Relaxed point defects in ScAl7N8 (Cm)

Each is one defect in a periodic cell, named by the atoms that it adds and removes. Nearby atoms may have rearranged, and its site needn't be the most stable one. Unless it was free, the lattice is the bulk crystal's, which may come from another functional.

One N vacancy (Al28N31Sc4, charge +3), loosely relaxed in r2SCAN:
63
Lattice="-5.0115 6.3211 5.4799 5.0115 6.3211 -5.4799 -5.0257 6.3211 -5.4834" pbc="T T T"
Al 0.045 11.059 -8.17
N -0.652 9.486 -7.427
Al -2.527 9.445 -7.277
Al -2.43 12.642 -7.303
N -0.529 12.643 -7.298
Al -0.734 6.321 -5.471
Al -4.985 9.505 -5.484
N -3.063 9.476 -5.463
Sc 0.001 9.473 -5.491
N 2.08 9.492 -5.482
N -2.955 12.642 -5.489
Al -4.986 15.78 -5.484
N -3.063 15.808 -5.461
Al -2.474 11.056 -4.597
Al -2.475 14.228 -4.596
N -0.618 7.84 -4.474
N -5.557 7.964 -4.503
Al -2.503 7.971 -4.472
N -5.622 10.956 -4.497
N -0.6 11.148 -4.495
N -5.622 14.328 -4.498
N -5.556 17.321 -4.502
Al 2.716 8.286 -4.3
N -3.088 11.029 -2.752
N -3.088 14.256 -2.751
N -3.082 4.719 -2.694
N 1.94 4.742 -2.7
Al 0.026 4.767 -2.732
Al -4.966 7.905 -2.691
N -3.082 7.923 -2.693
Al 0.026 7.875 -2.732
N 1.941 7.901 -2.699
Al -5.005 11.039 -2.741
Al 0.032 11.043 -2.75
Al -5.005 14.246 -2.742
Al -2.387 12.642 -2.277
N -0.616 6.321 -1.938
N -5.664 9.477 -1.948
Al -7.493 12.642 -1.937
N -5.57 12.642 -1.855
N -0.613 12.643 -1.915
Al -2.416 3.159 -1.822
N -0.516 3.164 -1.827
Al -2.496 6.321 -1.835
Al -7.539 9.518 -1.795
Al -2.415 9.484 -1.823
N -0.515 9.478 -1.827
Al -4.996 6.322 0.028
N -3.045 6.322 0.003
Sc -0.004 6.321 0.002
Sc -5.011 9.491 -0.012
N -2.932 9.471 -0.004
Sc -9.918 12.641 -0.018
N -7.791 12.644 -0.008
Al -2.469 4.776 0.923
Al -2.469 7.867 0.924
N -5.613 7.816 0.984
Al -7.515 10.995 1.007
N -5.63 11.122 1.006
Al -2.295 10.675 1.179
N -3.088 4.744 2.735
Al -4.98 7.92 2.73
N -3.088 7.897 2.736

One N vacancy (Al28N31Sc4, charge +1), loosely relaxed in r2SCAN:
63
Lattice="-5.0115 6.3211 5.4799 5.0115 6.3211 -5.4799 -5.0257 6.3211 -5.4834" pbc="T T T"
Al 0.016 11.036 -8.217
N -0.631 9.475 -7.427
Al -2.515 9.475 -7.32
Al -2.439 12.645 -7.301
N -0.518 12.643 -7.303
N -2.964 6.322 -5.482
Al 0.037 6.322 -5.459
N 1.986 6.325 -5.462
Sc 4.999 6.323 -5.476
N -3.03 9.481 -5.465
Sc -0.023 9.475 -5.482
N 2.055 9.486 -5.478
N -2.999 12.644 -5.489
N -3.028 15.807 -5.467
Al -4.978 9.487 -5.448
Al -4.977 15.8 -5.449
N -0.594 7.79 -4.472
Al -2.477 7.885 -4.546
Al 2.549 7.92 -4.541
N -5.606 8.007 -4.49
N -5.588 11.007 -4.514
Al -2.481 11.083 -4.54
N -0.59 11.158 -4.501
Al -2.48 14.206 -4.54
N -5.587 14.282 -4.515
N -5.606 17.28 -4.491
Al 0.046 4.722 -2.753
Al 0.045 7.924 -2.755
N -3.07 4.728 -2.726
N 1.94 4.763 -2.715
Al -4.996 7.931 -2.735
N -3.07 7.919 -2.727
N 1.939 7.883 -2.715
Al -4.982 11.059 -2.739
N -3.076 11.051 -2.727
Al 0.033 11.088 -2.74
Al -4.981 14.229 -2.74
N -3.075 14.238 -2.726
Al -2.625 6.323 -1.85
N -5.643 9.492 -1.946
N -0.625 12.644 -1.935
Al -2.443 3.153 -1.819
N -0.523 3.171 -1.811
Al -7.526 9.492 -1.841
Al -2.444 9.494 -1.819
N -0.524 9.474 -1.812
Al -7.458 12.645 -1.825
N -5.541 12.644 -1.819
Al -2.509 12.644 -1.843
Sc -0.043 6.323 -0.083
Al -4.985 6.324 0.028
N -2.997 6.322 0.007
Sc -5.032 9.491 -0.002
N -2.954 9.48 0.004
Al -2.456 4.72 0.949
Al -2.454 7.924 0.948
Al -2.463 11.05 0.937
Al -7.488 11.081 0.935
N -5.6 7.81 0.981
N -5.605 11.176 1.01
Al -4.977 7.879 2.741
N -3.072 4.758 2.752
N -3.07 7.889 2.751

One N vacancy (Al28N31Sc4, charge -3), loosely relaxed in r2SCAN:
63
Lattice="-5.0115 6.3211 5.4799 5.0115 6.3211 -5.4799 -5.0257 6.3211 -5.4834" pbc="T T T"
Al 0.027 11.083 -8.226
N -0.605 9.471 -7.472
Al -2.482 9.518 -7.352
Al -2.413 12.674 -7.33
Al -2.518 15.781 -7.338
N -0.512 12.582 -7.182
Al -0.044 6.338 -5.471
Al -4.974 9.273 -5.467
Sc -0.134 9.486 -5.471
N 1.956 9.501 -5.481
N -2.866 9.59 -5.519
Sc -5.024 12.58 -5.483
N -2.954 12.667 -5.475
Al -4.977 15.827 -5.452
N -3.021 15.798 -5.463
Sc -5.099 6.541 -5.344
Al 2.642 7.874 -4.563
N -0.682 7.8 -4.485
Al -2.678 7.91 -4.527
N -5.607 10.872 -4.523
Al -2.429 11.115 -4.531
Al -2.452 14.216 -4.532
N -5.586 14.298 -4.522
N -5.6 17.291 -4.501
N -0.558 11.183 -4.411
Al -4.969 7.809 -2.9
Al 0.038 4.781 -2.777
Al -4.991 10.992 -2.766
Al -4.978 14.232 -2.756
N -3.073 4.74 -2.721
N 1.948 4.786 -2.744
Al -0.022 7.893 -2.743
N 1.871 7.904 -2.706
N -3.08 11.052 -2.724
Al 0.047 11.107 -2.666
N -3.074 14.238 -2.729
N -2.994 7.929 -2.6
N -5.646 9.415 -1.991
N -0.533 3.235 -1.911
N -0.612 6.31 -1.93
N -5.56 12.626 -1.877
N -0.628 12.655 -1.914
Al -2.436 3.165 -1.793
Al -2.493 6.323 -1.817
Al -2.421 9.494 -1.792
N -0.514 9.503 -1.801
Al -7.479 12.643 -1.819
Al -2.498 12.657 -1.813
Sc -5.021 9.474 -0.038
N -2.945 9.495 0.028
N -7.947 12.614 -0.03
N -3.141 12.602 -0.022
Al -4.95 6.313 0.084
N -2.994 6.312 0.054
Al -2.473 4.68 0.944
Al -2.447 7.924 0.949
Al -7.498 11.096 0.932
Al -2.445 11.097 0.935
N -5.579 7.822 1.005
N -5.616 11.148 0.953
N -3.06 4.749 2.762
Al -4.993 7.91 2.808
N -3.067 7.905 2.755

One N vacancy (Al28N31Sc4, charge +2, atomic moments summing to 0.4 μB), loosely relaxed in r2SCAN:
63
Lattice="-5.0115 6.3211 5.4799 5.0115 6.3211 -5.4799 -5.0257 6.3211 -5.4834" pbc="T T T"
Al -0.004 10.97 -8.251
N -0.63 9.446 -7.431
Al -2.497 9.45 -7.304
Al -2.398 12.646 -7.294
N -0.403 12.645 -7.301
Sc -5.013 6.325 -5.477
N -2.94 6.324 -5.468
Al 0.051 6.325 -5.451
N 1.992 6.325 -5.459
N -3.017 9.476 -5.458
Sc -0.02 9.481 -5.493
N 2.056 9.494 -5.473
N -2.982 12.645 -5.499
N -3.015 15.816 -5.458
Al -4.96 9.498 -5.447
Al -4.958 15.792 -5.447
Al 2.564 7.922 -4.564
Al -2.465 7.882 -4.526
N -5.604 8.018 -4.511
N -5.576 11.027 -4.526
Al -2.487 11.077 -4.529
N -0.6 11.144 -4.481
Al -2.487 14.213 -4.53
N -5.576 14.263 -4.526
N -5.603 17.272 -4.512
N -0.575 7.792 -4.45
Al 0.14 4.601 -2.806
Al -5.015 7.999 -2.772
Al 0.141 8.048 -2.807
N -3.092 4.714 -2.725
N 1.994 4.759 -2.71
N -3.091 7.934 -2.724
N 1.995 7.891 -2.71
Al -4.97 11.084 -2.743
N -3.069 11.05 -2.718
Al 0.039 11.099 -2.729
Al -4.97 14.206 -2.743
N -3.068 14.24 -2.718
N -5.64 9.523 -1.951
N -0.618 12.645 -1.924
Al -2.442 3.159 -1.814
N -0.513 3.177 -1.804
Al -3.127 6.324 -1.819
Al -7.507 9.521 -1.824
Al -2.44 9.489 -1.814
N -0.512 9.473 -1.804
Al -7.448 12.646 -1.816
N -5.534 12.645 -1.806
Al -2.502 12.645 -1.84
Sc -0.043 6.324 -0.12
N -3.031 6.324 0.034
Sc -5.03 9.488 -0.013
N -2.954 9.476 0.007
Al -5.02 6.325 0.108
Al -2.447 11.049 0.916
Al -2.451 4.725 0.954
N -5.611 7.827 1
Al -2.451 7.922 0.953
Al -7.475 11.088 0.955
N -5.586 11.177 1.03
N -3.068 4.762 2.756
Al -4.972 7.871 2.753
N -3.068 7.887 2.755

One N vacancy (Al28N31Sc4, charge -1, atomic moments summing to 1 μB), loosely relaxed in r2SCAN:
63
Lattice="-5.0115 6.3211 5.4799 5.0115 6.3211 -5.4799 -5.0257 6.3211 -5.4834" pbc="T T T"
Al 0.028 11.058 -8.225
N -0.617 9.479 -7.437
Al -2.5 9.497 -7.339
N -0.519 12.614 -7.252
Al -2.431 12.65 -7.312
Al -2.517 15.793 -7.333
Al -0.008 6.325 -5.466
Al -4.966 9.396 -5.482
N -2.965 9.526 -5.487
Sc -0.047 9.486 -5.475
N 2.04 9.473 -5.474
N -2.957 12.652 -5.48
Al -4.984 15.831 -5.455
N -3.027 15.803 -5.471
Sc -5.105 6.529 -5.356
N -0.625 7.806 -4.494
Al -2.54 7.892 -4.539
Al 2.569 7.881 -4.547
N -5.601 10.905 -4.513
Al -2.45 11.094 -4.534
N -0.57 11.168 -4.454
Al -2.464 14.214 -4.538
N -5.595 14.315 -4.509
N -5.598 17.318 -4.505
Al 0.037 4.772 -2.76
Al -4.976 7.857 -2.816
Al -4.986 11.019 -2.753
N -3.075 4.73 -2.722
N 1.948 4.768 -2.737
N -3.038 7.921 -2.679
Al 0.013 7.89 -2.741
N 1.92 7.891 -2.721
N -3.076 11.052 -2.725
Al 0.039 11.102 -2.69
Al -4.984 14.236 -2.745
N -3.075 14.234 -2.726
N -5.643 9.434 -1.992
N -0.524 3.196 -1.872
N -0.615 6.321 -1.938
N -5.554 12.63 -1.85
N -0.616 12.658 -1.9
Al -2.433 3.16 -1.819
Al -2.499 6.318 -1.834
Al -2.427 9.49 -1.813
N -0.514 9.489 -1.816
Al -7.478 12.643 -1.818
Al -2.496 12.647 -1.83
N -3.008 6.314 0.03
Sc -0.005 6.292 0.001
Sc -5.029 9.477 -0.032
N -2.951 9.483 0.007
N -7.981 12.64 -0.011
N -3.085 12.618 -0.005
Al -4.965 6.319 0.053
Al -2.462 4.704 0.948
Al -2.454 7.919 0.947
Al -7.502 11.092 0.932
Al -2.452 11.063 0.933
N -5.589 7.816 0.993
N -5.614 11.15 0.966
N -3.065 4.751 2.759
Al -4.983 7.892 2.769
N -3.068 7.896 2.756

One N vacancy (Al28N31Sc4, charge -2, atomic moments summing to 0.5 μB), loosely relaxed in r2SCAN:
63
Lattice="-5.0115 6.3211 5.4799 5.0115 6.3211 -5.4799 -5.0257 6.3211 -5.4834" pbc="T T T"
Al 0.036 11.068 -8.222
N -0.588 9.474 -7.448
Al -2.464 9.514 -7.348
Al -2.416 12.663 -7.317
Al -2.524 15.793 -7.325
N -0.505 12.6 -7.215
Al -0.025 6.33 -5.461
Al -4.884 9.358 -5.47
Sc -0.069 9.483 -5.461
N 2.036 9.452 -5.45
N -2.863 9.587 -5.51
Sc -5.018 12.603 -5.488
N -2.941 12.665 -5.473
N -3.022 15.803 -5.459
Al -4.98 15.83 -5.449
Sc -5.103 6.566 -5.326
N -0.658 7.804 -4.486
Al 2.598 7.834 -4.489
Al -2.609 7.914 -4.549
N -5.584 10.897 -4.52
Al -2.415 11.12 -4.527
Al -2.45 14.218 -4.528
N -5.583 14.307 -4.511
N -5.589 17.308 -4.5
N -0.541 11.182 -4.425
Al -5.023 7.839 -2.884
Al 0.04 4.774 -2.758
Al -4.983 11.011 -2.76
N -3.068 4.726 -2.711
N 1.953 4.776 -2.738
N -3.045 7.922 -2.661
Al -0.017 7.894 -2.734
N 1.869 7.901 -2.677
N -3.073 11.056 -2.723
Al 0.045 11.111 -2.668
Al -4.97 14.232 -2.746
N -3.064 14.236 -2.721
N -5.653 9.43 -1.996
N -0.515 3.208 -1.871
N -0.625 6.316 -1.935
N -5.551 12.629 -1.857
N -0.616 12.666 -1.885
Al -2.421 3.157 -1.79
Al -2.507 6.322 -1.829
Al -2.434 9.489 -1.809
N -0.525 9.5 -1.804
Al -7.47 12.644 -1.812
Al -2.496 12.651 -1.817
N -2.993 6.311 0.045
Sc -5.021 9.477 -0.039
N -2.945 9.485 0.017
N -7.962 12.625 -0.013
N -3.115 12.604 -0.014
Al -4.945 6.319 0.07
Al -7.497 11.092 0.941
Al -2.439 11.083 0.936
Al -2.448 4.684 0.951
N -5.573 7.823 1.003
Al -2.442 7.92 0.952
N -5.611 11.145 0.968
N -3.059 4.755 2.766
Al -4.976 7.903 2.792
N -3.057 7.904 2.762

One N vacancy (Al28N31Sc4, atomic moments summing to 0.5 μB), loosely relaxed in r2SCAN:
63
Lattice="-5.0115 6.3211 5.4799 5.0115 6.3211 -5.4799 -5.0257 6.3211 -5.4834" pbc="T T T"
Al 0.028 11.046 -8.219
N -0.612 9.478 -7.42
Al -2.494 9.49 -7.336
Al -2.439 12.634 -7.289
N -0.526 12.604 -7.245
N -2.986 6.335 -5.477
Al 0.039 6.335 -5.464
N 2.009 6.332 -5.461
N 2.111 9.447 -5.454
Al -4.95 9.458 -5.531
N -2.982 9.507 -5.477
Sc 0.01 9.493 -5.477
N -2.959 12.646 -5.469
Al -4.983 15.823 -5.453
N -3.025 15.808 -5.458
Sc -5.075 6.486 -5.405
Al -2.471 7.902 -4.553
N -0.584 7.816 -4.497
Al 2.561 7.892 -4.471
N -5.583 10.915 -4.509
Al -2.45 11.089 -4.528
N -0.567 11.156 -4.46
Al -2.464 14.211 -4.53
N -5.594 14.319 -4.499
N -5.582 17.322 -4.506
Al 0.037 4.784 -2.761
N -3.077 4.726 -2.719
N 1.951 4.764 -2.732
Al -5.051 7.863 -2.739
N -3.117 7.909 -2.747
Al 0.019 7.894 -2.728
N 1.925 7.892 -2.683
Al -4.978 11.029 -2.746
N -3.071 11.053 -2.717
Al 0.04 11.09 -2.697
Al -4.978 14.237 -2.738
N -3.069 14.235 -2.718
N -5.653 9.457 -1.972
N -0.521 3.199 -1.883
N -0.633 6.333 -1.945
N -0.606 12.652 -1.894
Al -2.424 3.16 -1.827
Al -2.519 6.319 -1.845
Al -7.535 9.488 -1.829
Al -2.448 9.48 -1.828
N -0.528 9.481 -1.818
Al -7.465 12.648 -1.816
N -5.537 12.633 -1.832
Al -2.49 12.647 -1.839
N -3.007 6.313 0.025
Sc -0.01 6.307 -0.002
Sc -5.029 9.481 -0.014
N -2.951 9.485 -0.001
Al -4.962 6.317 0.061
Al -2.452 7.92 0.946
Al -7.493 11.092 0.941
Al -2.435 11.054 0.941
Al -2.441 4.714 0.955
N -5.588 7.811 0.998
N -5.598 11.172 0.962
N -3.061 4.756 2.764
Al -4.968 7.893 2.764
N -3.059 7.894 2.756

One N vacancy (Al28N31Sc4, charge +3), relaxed in HSE06:
63
Lattice="-5.0115 6.3211 5.4799 5.0115 6.3211 -5.4799 -5.0257 6.3211 -5.4834" pbc="T T T"
Al -0.013 10.952 -8.27
N -0.64 9.438 -7.448
Al -2.493 9.433 -7.292
Al -2.374 12.644 -7.285
N -0.381 12.644 -7.296
Sc -5.001 6.323 -5.474
N -2.93 6.323 -5.461
N 1.986 6.323 -5.455
N -3.014 9.471 -5.453
Sc -0.034 9.491 -5.528
N 2.039 9.489 -5.467
N -2.996 12.644 -5.505
N -3.014 15.817 -5.453
Al 0.052 6.323 -5.443
Al -4.954 9.498 -5.442
Al -4.954 15.79 -5.442
Al -0.014 12.644 -5.345
Al 2.571 7.914 -4.579
Al -2.468 7.878 -4.512
N -5.604 8.015 -4.524
N -5.576 11.044 -4.539
Al -2.493 11.074 -4.525
N -0.602 11.131 -4.476
N -5.575 14.245 -4.539
Al -2.493 14.214 -4.524
N -5.604 17.273 -4.524
N -0.57 7.803 -4.445
Al 0.215 4.393 -2.908
Al 0.215 8.252 -2.908
Al -5.024 8.015 -2.79
N -3.101 4.715 -2.716
N 1.989 4.764 -2.697
N -3.101 7.931 -2.716
N 1.989 7.882 -2.697
N -3.077 11.05 -2.718
Al -4.975 11.091 -2.748
Al 0.026 11.126 -2.72
Al -4.975 14.197 -2.748
N -3.077 14.238 -2.718
N -5.651 9.529 -1.968
N -0.632 12.644 -1.906
Al -2.458 3.157 -1.812
N -0.524 3.165 -1.794
Al -3.23 6.323 -1.818
Al -7.505 9.534 -1.812
Al -2.457 9.489 -1.812
N -0.524 9.481 -1.794
Al -7.448 12.644 -1.813
N -5.536 12.644 -1.8
Al -2.516 12.644 -1.837
Sc -0.044 6.323 -0.113
N -3.028 6.323 0.027
Sc -5.045 9.476 -0.048
N -2.973 9.478 0.013
Al -2.44 11.053 0.901
Al -2.46 4.723 0.953
N -5.614 7.835 1.004
Al -2.46 7.923 0.953
Al -7.479 11.089 0.967
N -5.582 11.164 1.035
N -3.082 4.76 2.756
Al -4.986 7.841 2.76
N -3.082 7.886 2.757

One N vacancy (Al28N31Sc4, charge +2, atomic moments summing to 0.4 μB), relaxed in HSE06:
63
Lattice="-5.0115 6.3211 5.4799 5.0115 6.3211 -5.4799 -5.0257 6.3211 -5.4834" pbc="T T T"
Al -0.008 10.967 -8.255
N -0.631 9.447 -7.426
Al -2.499 9.451 -7.305
Al -2.387 12.645 -7.294
N -0.391 12.645 -7.298
Sc -5.011 6.324 -5.477
N -2.941 6.324 -5.47
N 1.991 6.324 -5.458
N -3.017 9.476 -5.457
Sc -0.02 9.481 -5.493
N 2.053 9.492 -5.474
N -2.98 12.645 -5.501
N -3.017 15.815 -5.457
Al 0.049 6.324 -5.448
Al -4.961 9.499 -5.448
Al -4.961 15.791 -5.448
Al 2.565 7.921 -4.563
N -0.572 7.797 -4.45
Al -2.464 7.88 -4.525
N -5.602 8.015 -4.517
N -5.575 11.031 -4.529
Al -2.484 11.077 -4.529
N -0.597 11.139 -4.481
Al -2.484 14.214 -4.529
N -5.575 14.26 -4.529
N -5.602 17.276 -4.517
Al 0.141 4.604 -2.806
Al -5.02 8.003 -2.775
Al 0.141 8.045 -2.806
N -3.095 4.714 -2.725
N 1.993 4.762 -2.709
N -3.095 7.934 -2.725
N 1.993 7.886 -2.709
Al -4.974 11.081 -2.743
N -3.071 11.051 -2.719
Al 0.036 11.1 -2.726
Al -4.974 14.21 -2.743
N -3.071 14.241 -2.719
N -5.643 9.523 -1.946
N -0.618 12.645 -1.919
Al -2.442 3.16 -1.815
N -0.513 3.181 -1.806
Al -3.119 6.325 -1.821
Al -7.511 9.519 -1.825
Al -2.442 9.489 -1.815
N -0.513 9.468 -1.806
Al -7.448 12.645 -1.819
N -5.533 12.645 -1.806
Al -2.504 12.646 -1.84
Sc -0.033 6.324 -0.109
N -3.028 6.324 0.032
Sc -5.031 9.489 -0.014
N -2.959 9.478 0.006
Al -5.019 6.325 0.114
Al -2.446 11.049 0.917
Al -2.451 4.723 0.953
N -5.608 7.831 0.999
Al -2.451 7.925 0.953
Al -7.475 11.09 0.955
N -5.584 11.173 1.029
N -3.07 4.761 2.755
Al -4.976 7.87 2.754
N -3.07 7.887 2.755

One N vacancy (Al28N31Sc4, charge +1), loosely relaxed in HSE06:
63
Lattice="-5.0115 6.3211 5.4799 5.0115 6.3211 -5.4799 -5.0257 6.3211 -5.4834" pbc="T T T"
Al 0.009 11.03 -8.216
N -0.632 9.469 -7.422
Al -2.517 9.475 -7.323
Al -2.435 12.644 -7.304
N -0.512 12.646 -7.304
N -2.961 6.324 -5.485
Al 0.038 6.324 -5.451
N 1.988 6.321 -5.463
Sc 5.004 6.322 -5.48
Al -4.975 9.491 -5.453
N -3.025 9.48 -5.466
Sc -0.018 9.475 -5.483
N 2.057 9.484 -5.475
N -2.997 12.644 -5.491
Al -4.977 15.798 -5.451
N -3.027 15.808 -5.463
N -0.589 7.794 -4.462
Al -2.474 7.884 -4.543
Al 2.552 7.915 -4.541
N -5.603 8.008 -4.498
N -5.586 11.01 -4.521
Al -2.481 11.082 -4.538
N -0.588 11.154 -4.498
Al -2.481 14.205 -4.537
N -5.587 14.277 -4.52
N -5.602 17.281 -4.495
N -3.075 4.729 -2.728
Al 0.042 4.737 -2.741
N 1.934 4.763 -2.715
Al -5.002 7.937 -2.74
N -3.075 7.917 -2.727
Al 0.043 7.908 -2.739
N 1.936 7.883 -2.716
N -3.077 11.047 -2.724
Al -4.985 11.062 -2.744
Al 0.031 11.087 -2.737
Al -4.986 14.226 -2.743
N -3.079 14.241 -2.725
Al -2.628 6.323 -1.854
N -5.644 9.497 -1.944
N -0.626 12.644 -1.934
Al -2.444 3.157 -1.82
N -0.524 3.177 -1.816
Al -7.529 9.492 -1.84
Al -2.442 9.489 -1.82
N -0.523 9.469 -1.815
Al -7.458 12.643 -1.831
N -5.541 12.643 -1.812
Al -2.513 12.645 -1.847
Sc -0.036 6.322 -0.084
Al -4.986 6.321 0.031
N -2.995 6.325 0.002
Sc -5.032 9.493 -0.002
N -2.958 9.483 0.003
Al -2.453 4.723 0.945
Al -2.454 7.926 0.947
Al -2.46 11.049 0.942
Al -7.486 11.084 0.936
N -5.6 7.811 0.979
N -5.601 11.174 1.016
N -3.072 4.755 2.747
Al -4.983 7.879 2.741
N -3.074 7.889 2.749

One N vacancy (Al28N31Sc4, atomic moments summing to 0.5 μB), loosely relaxed in HSE06:
63
Lattice="-5.0115 6.3211 5.4799 5.0115 6.3211 -5.4799 -5.0257 6.3211 -5.4834" pbc="T T T"
Al 0.023 11.04 -8.21
N -0.627 9.473 -7.417
Al -2.517 9.474 -7.325
Al -2.446 12.644 -7.31
N -0.53 12.644 -7.313
N -2.963 6.323 -5.485
N 1.986 6.323 -5.459
Sc 4.998 6.323 -5.482
Al -4.991 9.491 -5.46
N -3.03 9.477 -5.469
Sc -0.021 9.469 -5.47
N 2.053 9.481 -5.478
N -2.99 12.644 -5.499
Al -4.99 15.797 -5.459
N -3.029 15.811 -5.469
Al 0.032 6.323 -5.425
Al -2.476 7.888 -4.541
Al 2.546 7.918 -4.529
N -5.604 8.001 -4.486
N -5.591 10.995 -4.513
Al -2.486 11.088 -4.55
N -0.587 11.165 -4.514
Al -2.486 14.2 -4.55
N -5.591 14.293 -4.512
N -5.604 17.287 -4.486
N -0.592 7.796 -4.438
Al 0.034 11.109 -2.752
N -3.068 4.726 -2.728
Al 0.002 4.706 -2.667
N 1.929 4.754 -2.715
Al -4.988 7.927 -2.731
N -3.068 7.922 -2.729
Al 0 7.939 -2.667
N 1.928 7.891 -2.714
Al -4.989 11.062 -2.75
N -3.083 11.055 -2.733
Al -4.988 14.226 -2.75
N -3.082 14.233 -2.733
Al -2.498 6.325 -1.864
N -5.639 9.494 -1.938
N -0.631 12.644 -1.941
Al -2.44 3.144 -1.822
N -0.531 3.082 -1.819
Al -7.529 9.493 -1.845
Al -2.439 9.503 -1.822
N -0.53 9.563 -1.818
Al -7.453 12.644 -1.831
N -5.539 12.644 -1.8
Al -2.516 12.644 -1.846
Sc -0.047 6.322 -0.157
Al -4.971 6.323 0.003
N -2.989 6.323 -0.01
Sc -5.033 9.498 0.01
N -2.958 9.486 0.002
Al -2.443 4.725 0.932
Al -2.442 7.92 0.932
Al -7.487 11.08 0.94
N -5.599 7.802 0.966
Al -2.465 11.049 0.95
N -5.603 11.171 1.042
N -3.065 4.762 2.741
Al -4.977 7.858 2.728
N -3.065 7.883 2.742

One N vacancy (Al28N31Sc4, charge -1, atomic moments summing to 1 μB), relaxed in HSE06:
63
Lattice="-5.0115 6.3211 5.4799 5.0115 6.3211 -5.4799 -5.0257 6.3211 -5.4834" pbc="T T T"
Al 0 11.044 -8.212
N -0.618 9.465 -7.405
Al -2.505 9.468 -7.331
Al -2.509 12.643 -7.313
N -0.559 12.644 -7.314
N -2.953 6.323 -5.485
N 1.99 6.323 -5.464
Al -4.989 9.503 -5.469
N -3.026 9.473 -5.47
Sc -0.02 9.46 -5.458
N 2.051 9.486 -5.49
N -2.975 12.644 -5.485
Al -4.989 15.785 -5.47
N -3.026 15.815 -5.47
Al 0.033 6.323 -5.418
Al -2.492 11.091 -4.551
Al -2.493 14.197 -4.551
Al -2.472 7.883 -4.521
Al 2.564 7.931 -4.545
N -5.591 8 -4.507
N -5.597 10.993 -4.512
N -0.6 11.148 -4.506
N -5.598 14.296 -4.512
N -5.591 17.288 -4.508
N -0.586 7.792 -4.425
Al -4.986 11.06 -2.756
Al 0.033 11.094 -2.751
Al -4.986 14.228 -2.756
N -3.1 4.736 -2.727
N 1.981 4.719 -2.749
Al -5.011 7.923 -2.731
N -3.1 7.91 -2.727
N 1.981 7.926 -2.749
N -3.08 11.049 -2.729
N -3.08 14.24 -2.729
Al 0.044 4.798 -2.637
Al 0.044 7.847 -2.636
Al -7.517 9.499 -1.852
N -5.63 9.502 -1.925
Al -2.511 12.645 -1.852
N -0.625 12.644 -1.944
N -0.519 3.112 -1.831
Al -2.433 3.172 -1.832
Al -2.483 6.323 -1.809
Al -2.433 9.474 -1.832
N -0.52 9.533 -1.831
Al -7.447 12.643 -1.83
N -5.532 12.644 -1.801
Sc -0.085 6.323 -0.213
Al -5.019 6.323 0.013
N -3.079 6.323 0.04
Sc -5.031 9.507 0.022
N -2.96 9.481 -0.01
Al -2.451 4.735 0.927
Al -2.451 7.911 0.927
Al -2.448 11.036 0.935
N -5.612 7.819 0.974
Al -7.484 11.084 0.959
N -5.598 11.175 1.054
N -3.065 4.766 2.747
Al -4.979 7.873 2.729
N -3.065 7.879 2.748
Sc -5.01 6.323 5.471

One N vacancy (Al28N31Sc4, charge -2, atomic moments summing to 0.5 μB), relaxed in HSE06:
63
Lattice="-5.0115 6.3211 5.4799 5.0115 6.3211 -5.4799 -5.0257 6.3211 -5.4834" pbc="T T T"
Al -0.038 11.041 -8.22
N -0.624 9.451 -7.402
Al -2.508 9.464 -7.337
N -0.595 12.639 -7.323
Al -2.602 12.66 -7.329
N 1.998 6.326 -5.472
Al -4.98 9.51 -5.484
N -3.017 9.467 -5.469
Sc -0.013 9.453 -5.459
N 2.058 9.494 -5.509
N -2.955 12.64 -5.467
Al -0.037 12.643 -5.478
Al -4.985 15.773 -5.486
N -3.019 15.815 -5.482
Al 0.039 6.325 -5.41
Al 2.596 7.949 -4.571
Al -2.487 11.086 -4.552
Al -2.492 14.196 -4.554
Al -2.462 7.874 -4.505
N -5.563 7.997 -4.527
N -5.59 10.985 -4.504
N -0.598 11.137 -4.507
N -5.602 14.295 -4.515
N -5.595 17.282 -4.532
N -0.573 7.792 -4.419
N -3.157 4.709 -2.755
N 1.994 4.692 -2.769
N 2.06 7.988 -2.796
Al -4.97 11.057 -2.757
Al 0.042 11.081 -2.757
Al -4.982 14.228 -2.763
Al -5.02 7.91 -2.73
N -3.106 7.884 -2.722
N -3.066 11.037 -2.727
N -3.075 14.238 -2.73
Al 0.029 4.88 -2.602
Al 0.129 7.797 -2.624
N -0.618 12.636 -1.953
Al -7.485 9.517 -1.863
N -5.601 9.509 -1.911
Al -2.504 12.64 -1.859
N -0.507 3.105 -1.841
Al -2.42 3.193 -1.846
Al -2.456 6.258 -1.79
Al -2.422 9.441 -1.839
N -0.508 9.519 -1.842
Al -7.437 12.645 -1.835
N -5.522 12.644 -1.802
Sc -0.087 6.321 -0.238
Sc -5.026 9.515 0.04
N -2.958 9.474 -0.019
N -7.954 12.643 -0.011
N -3.127 6.325 0.059
Al -2.443 4.745 0.908
Al -2.458 7.9 0.919
Al -2.446 11.028 0.927
N -5.617 7.823 0.975
Al -7.489 11.082 0.962
N -5.603 11.185 1.062
N -3.053 4.775 2.742
Al -4.974 7.872 2.725
N -3.061 7.872 2.745
Sc -4.998 6.317 5.463
